Relaxed crystal structures

SrZr2O5 (P-62m), relaxed in r2SCAN:
{"group": "P-62m", "cell": {"a": 5.857, "c": 4.053}, "sites": [["Sr", "1a", 0, 0, 0], ["Zr", "2d", "1/3", "2/3", 0.5], ["O", "2c", "1/3", "2/3", 0], ["O", "3g", 0.3026, 0, 0.5]]}

SrZr2O5 (P21/c), relaxed in r2SCAN:
{"group": "P2_1/c", "cell": {"a": 6.726, "b": 5.945, "c": 9.459, "beta": 89.1}, "sites": [["Sr", "4e", 0.5157, 0.0501, 0.1668], ["Zr", "4e", 0.0085, 0.0063, 0.1778], ["Zr", "4e", 0.2446, 0.4384, 0.9938], ["O", "4e", 0.9649, 0.1516, 0.3944], ["O", "4e", 0.1964, 0.0602, -0.0034], ["O", "4e", 0.5241, 0.1694, 0.4261], ["O", "4e", 0.2199, 0.3104, 0.2105], ["O", "4e", 0.7918, 0.3353, 0.1831]]}

SrZr2O5 (P1), relaxed in r2SCAN:
{"group": "P1", "cell": {"a": 5.762, "b": 5.78, "c": 33.806, "alpha": 87.56, "beta": 87.56, "gamma": 90.13}, "sites": [["Sr", "1a", 0.99, 0.51, 0.0613], ["Sr", "1a", 0.5045, -0.0074, 0.0625], ["Sr", "1a", 0.9612, 0.4316, 0.1847], ["Sr", "1a", 0.4712, 0.931, 0.1844], ["Sr", "1a", 0.9403, 0.46, 0.3072], ["Sr", "1a", 0.4288, 0.9597, 0.3072], ["Sr", "1a", 0.8999, 0.3703, 0.4297], ["Sr", "1a", 0.4097, 0.8696, 0.43], ["Sr", "1a", 0.8669, 0.3871, 0.5531], ["Sr", "1a", 0.382, 0.8703, 0.5519], ["Zr", "1a", 0.0119, 0.0102, 0.0006], ["Zr", "1a", 0.5174, 0.5134, 0.0006], ["Zr", "1a", 0.9856, 0.9721, 0.1236], ["Zr", "1a", 0.4784, 0.4738, 0.1235], ["Zr", "1a", 0.9496, 0.946, 0.246], ["Zr", "1a", 0.4507, 0.4449, 0.246], ["Zr", "1a", 0.919, 0.9154, 0.3683], ["Zr", "1a", 0.4201, 0.4143, 0.3683], ["Zr", "1a", 0.8937, 0.8803, 0.4908], ["Zr", "1a", 0.3864, 0.382, 0.4909], ["Zr", "1a", 0.8585, 0.8569, 0.6137], ["Zr", "1a", 0.364, 0.3601, 0.6137], ["Zr", "1a", 0.0948, 0.0864, 0.6908], ["Zr", "1a", 0.5946, 0.5864, 0.6912], ["Zr", "1a", 0.8253, 0.3171, 0.7682], ["Zr", "1a", 0.3253, 0.8174, 0.7683], ["Zr", "1a", 0.0559, 0.5475, 0.8461], ["Zr", "1a", 0.556, 0.0479, 0.8461], ["Zr", "1a", 0.7868, 0.7783, 0.9232], ["Zr", "1a", 0.2868, 0.2783, 0.9235], ["O", "1a", 0.27, 0.2625, 0.9902], ["O", "1a", 0.7698, 0.7638, 0.9868], ["O", "1a", 0.7676, 0.2617, 0.0095], ["O", "1a", 0.2648, 0.7601, 0.0127], ["O", "1a", 0.9447, 0.9545, 0.0624], ["O", "1a", 0.5459, 0.518, 0.0624], ["O", "1a", 0.1899, 0.2728, 0.1128], ["O", "1a", 0.7744, 0.6793, 0.1322], ["O", "1a", 0.687, 0.1807, 0.1294], ["O", "1a", 0.2841, 0.7781, 0.1192], ["O", "1a", 0.0318, 0.987, 0.1848], ["O", "1a", 0.3979, 0.468, 0.1848], ["O", "1a", 0.1578, 0.2327, 0.2557], ["O", "1a", 0.7428, 0.6577, 0.2362], ["O", "1a", 0.6613, 0.1564, 0.2376], ["O", "1a", 0.2381, 0.7332, 0.2543], ["O", "1a", 0.8642, 0.9085, 0.3072], ["O", "1a", 0.5061, 0.4163, 0.3072], ["O", "1a", 0.1321, 0.2068, 0.3586], ["O", "1a", 0.7073, 0.6221, 0.3781], ["O", "1a", 0.6265, 0.1215, 0.3767], ["O", "1a", 0.2117, 0.7067, 0.36], ["O", "1a", 0.9705, 0.9257, 0.4295], ["O", "1a", 0.3367, 0.4068, 0.4296], ["O", "1a", 0.0925, 0.1757, 0.5015], ["O", "1a", 0.6867, 0.5918, 0.4822], ["O", "1a", 0.598, 0.0918, 0.485], ["O", "1a", 0.19, 0.6841, 0.4952], ["O", "1a", 0.8222, 0.8322, 0.552], ["O", "1a", 0.4233, 0.3954, 0.5519], ["O", "1a", 0.1115, 0.1039, 0.6241], ["O", "1a", 0.6094, 0.6037, 0.6275], ["O", "1a", 0.6187, 0.1129, 0.6049], ["O", "1a", 0.1174, 0.6128, 0.6017], ["O", "1a", 0.8504, 0.8394, 0.6774], ["O", "1a", 0.3445, 0.3414, 0.6775], ["O", "1a", 0.8399, 0.3319, 0.7051], ["O", "1a", 0.3422, 0.8342, 0.7051], ["O", "1a", 0.0785, 0.0704, 0.7536], ["O", "1a", 0.5793, 0.5713, 0.7543], ["O", "1a", 0.0724, 0.563, 0.7827], ["O", "1a", 0.571, 0.0644, 0.7827], ["O", "1a", 0.8101, 0.3008, 0.8316], ["O", "1a", 0.309, 0.8019, 0.8317], ["O", "1a", 0.8021, 0.7939, 0.8601], ["O", "1a", 0.3025, 0.2943, 0.8608], ["O", "1a", 0.039, 0.5309, 0.9092], ["O", "1a", 0.5414, 0.0333, 0.9092], ["O", "1a", 0.0357, 0.0245, 0.937], ["O", "1a", 0.5298, 0.5267, 0.9368]]}

SrZr2O5 (P63), relaxed in r2SCAN:
{"group": "P6_3", "cell": {"a": 6.418, "c": 12.592}, "sites": [["Sr", "2b", "1/3", "2/3", 0.005], ["Sr", "2b", "1/3", "2/3", 0.5285], ["Zr", "2a", 0, 0, 0.0077], ["Zr", "6c", 0.3234, 0.9673, 0.2589], ["O", "6c", 0.2685, 0.9909, 0.0974], ["O", "6c", 0.2694, 0.9665, 0.4195], ["O", "6c", 0.3821, 0.3199, 0.2637], ["O", "2b", "1/3", "2/3", 0.2123]]}

SrZr2O5 (Cmcm), relaxed in r2SCAN:
{"group": "Cmcm", "cell": {"a": 3.966, "b": 11.063, "c": 11.365}, "sites": [["Sr", "4c", 0, 0.1907, 0.25], ["Zr", "8f", 0, 0.1302, 0.5644], ["O", "4c", 0, 0.817, 0.25], ["O", "8f", 0, 0.0447, 0.1007], ["O", "8f", 0, 0.3081, 0.0552]]}

SrZr2O5 (Pna21), relaxed in r2SCAN:
{"group": "Pna2_1", "cell": {"a": 9.864, "b": 5.963, "c": 6.77}, "sites": [["Sr", "4a", 0.1659, 0.0279, 0.5], ["Zr", "4a", 0.1787, 0.0286, 0.0097], ["Zr", "4a", -0.0127, 0.5529, 0.2425], ["O", "4a", 0.3826, 0.1032, -0.0099], ["O", "4a", 0.4154, 0.1888, 0.4734], ["O", "4a", 0.147, 0.2904, 0.1828], ["O", "4a", 0.475, 0.5944, 0.3], ["O", "4a", 0.2797, 0.8436, 0.2359]]}

SrZr2O5 (C2/m), relaxed in r2SCAN:
{"group": "C2/m", "cell": {"a": 8.259, "b": 8.18, "c": 6.961, "beta": 107.35}, "sites": [["Sr", "4g", 0, 0.2375, 0], ["Zr", "4i", 0.1712, 0, 0.6926], ["Zr", "4i", 0.3249, 0, 0.3102], ["O", "4i", 0.0924, 0, 0.3682], ["O", "4i", 0.2068, 0, 0.0023], ["O", "4i", 0.4132, 0, 0.6505], ["O", "8j", 0.1849, 0.2502, 0.7396]]}

SrZr2O5 (Cmme), relaxed in r2SCAN:
{"group": "Cmme", "cell": {"a": 5.378, "b": 16.026, "c": 5.163}, "sites": [["Sr", "4g", 0, 0.25, 0.2766], ["Zr", "8m", 0, 0.0896, 0.798], ["O", "4a", 0.25, 0, 0], ["O", "8j", 0.25, 0.1628, 0], ["O", "8k", 0.25, 0.1134, 0.5]]}

SrZr2O5 (P-3), relaxed in r2SCAN:
{"group": "P-3", "cell": {"a": 6.281, "c": 16.1}, "sites": [["Sr", "1a", 0, 0, 0], ["Sr", "2d", "1/3", "2/3", 0.1904], ["Sr", "2d", "2/3", "1/3", 0.2544], ["Zr", "2d", "2/3", "1/3", 0.0603], ["Zr", "2c", 0, 0, 0.2125], ["Zr", "6g", 0.0514, 0.3397, 0.4145], ["O", "3e", 0.5, 0, 0], ["O", "6g", 0.8904, 0.6713, 0.1428], ["O", "6g", 0.0257, 0.2959, 0.2875], ["O", "2c", 0, 0, 0.4156], ["O", "2d", "1/3", "2/3", 0.3796], ["O", "6g", 0.4045, 0.3311, 0.4435]]}

SrZr2O5 (Cmmm), relaxed in r2SCAN:
{"group": "Cmmm", "cell": {"a": 4.097, "b": 67.681, "c": 4.105}, "sites": [["Sr", "2c", 0.5, 0, 0.5], ["Sr", "4j", 0, 0.5615, 0.5], ["Sr", "4j", 0, 0.6228, 0.5], ["Zr", "4i", 0, 0.0308, 0], ["Zr", "4i", 0, 0.0925, 0], ["Zr", "4i", 0, 0.1541, 0], ["Zr", "4i", 0, 0.6924, 0], ["Zr", "4j", 0, 0.7307, 0.5], ["O", "2a", 0, 0, 0], ["O", "4i", 0, 0.0616, 0], ["O", "4i", 0, 0.1233, 0], ["O", "4i", 0, 0.5311, 0], ["O", "4i", 0, 0.5938, 0], ["O", "4i", 0, 0.66, 0], ["O", "4j", 0, 0.0305, 0.5], ["O", "4j", 0, 0.091, 0.5], ["O", "4j", 0, 0.1487, 0.5], ["O", "4i", 0, 0.1859, 0], ["O", "4j", 0, 0.6993, 0.5], ["O", "4i", 0, 0.7237, 0], ["O", "4j", 0, 0.2378, 0.5]]}

SrZr2O5 (Fddd), relaxed in r2SCAN:
{"group": "Fddd", "origin": 2, "cell": {"a": 7.533, "b": 10.723, "c": 22.056}, "sites": [["Sr", "16g", 0.125, 0.125, 0.0453], ["Zr", "16g", 0.125, 0.125, 0.369], ["Zr", "16g", 0.125, 0.125, 0.5217], ["O", "16f", 0.125, 0.2948, 0.125], ["O", "32h", 0.0682, 0.0086, 0.4462], ["O", "32h", 0.0692, 0.2534, 0.9495]]}
